Relaxed structures: P-4m2 AlInP2(100) [zincblende (110)] on F-43m ZnSe(110)

1 cell of AlInP2(100) on 1 of ZnSe(110), with [010] along [1-10]; the film is strained by −0.2% and −0.8% in the plane and +0.5% along its normal. The learned potential PET-MAD placed the film on the substrate, for up to three pairs of terminations. DFT then relaxed up to 6 Å on each side of the interface, with the rest of the substrate held and the rest of the film rigid, and the same atoms of each slab alone.

The strained slab of P-4m2 AlInP2(100) [zincblende (110)] alone (5 Al, 5 In and 10 P atoms), relaxed in r2SCAN+rVV10:
20
Lattice="3.9914 0 0 0 5.6447 0 0 0 32" pbc="T T F"
P 3.971 4.185 6.765
Al 1.974 3.164 7.446
In 3.976 5.595 8.902
P 1.979 1.489 9.075
P 3.971 4.102 10.996
Al 1.975 2.807 11.057
P 1.972 1.512 13.036
In 3.966 5.605 13.035
Al 1.972 2.785 15.044
P 3.968 4.068 15.045
P 1.972 1.512 17.054
In 3.966 5.605 17.054
Al 1.972 2.785 19.063
P 3.968 4.068 19.063
In 3.971 5.626 21.035
P 1.976 1.54 21.087
Al 1.979 2.811 23.135
P 3.975 4.098 23.082
In 3.969 0.385 24.656
P 1.975 1.715 25.235

The interface (5 Al, 5 In, 10 P, 10 Se and 10 Zn atoms), relaxed in r2SCAN+rVV10:
40
Lattice="3.9914 0 0 0 5.6447 0 0 0 51.84" pbc="T T F"
Se 3.988 4.357 6.692
Zn 1.991 3.236 7.324
Zn 0.001 5.633 8.761
Se 1.995 1.408 8.862
Se 0.001 4.252 10.817
Zn 1.997 2.833 10.86
Zn 0 0 12.83
Se 1.996 1.411 12.83
Zn 1.996 2.822 14.826
Se 0 4.234 14.826
Zn 0 0 16.822
Se 1.996 1.411 16.822
Zn 1.996 2.822 18.817
Se 0 4.234 18.817
Se 1.996 1.401 20.8
Zn 0.002 5.638 20.811
Zn 2.002 2.84 22.756
Se 0.006 4.238 22.821
Se 2.004 1.363 24.708
Zn 0.008 5.575 24.888
In 2.004 2.837 26.893
P 0.007 4.331 26.855
P 2.001 1.223 28.828
Al 0.005 5.583 28.848
In 1.999 2.76 30.841
P 0.004 4.306 30.85
P 1.996 1.221 32.847
Al 0 5.583 32.847
In 1.994 2.758 34.856
P 0 4.31 34.857
P 1.996 1.221 36.866
Al 0 5.583 36.865
In 1.994 2.758 38.875
P 0 4.31 38.875
P 1.999 1.255 40.916
Al 0.003 5.604 40.854
P 0.007 4.286 42.838
In 2.004 2.747 43.01
Al 0.001 0.317 44.467
P 1.999 1.339 45.148

The strained slab of P-4m2 AlInP2(100) [zincblende (110)] alone (5 Al, 5 In and 10 P atoms), relaxed in r2SCAN+rVV10:
20
Lattice="3.9914 0 0 0 5.6447 0 0 0 32" pbc="T T F"
P 0.001 4.501 6.753
In 1.997 3.16 7.322
P 1.998 1.235 8.909
Al 0.002 5.581 8.857
In 1.997 2.772 10.946
P 0.002 4.327 10.916
P 1.996 1.221 12.936
Al 0 5.583 12.935
In 1.994 2.758 14.945
P 0 4.31 14.945
P 1.996 1.221 16.954
Al 0 5.583 16.954
In 1.994 2.758 18.963
P 0 4.31 18.964
Al 0.003 5.604 20.942
P 1.999 1.255 21.005
P 0.007 4.286 22.927
In 2.004 2.747 23.098
Al 0.001 0.317 24.556
P 1.999 1.339 25.236
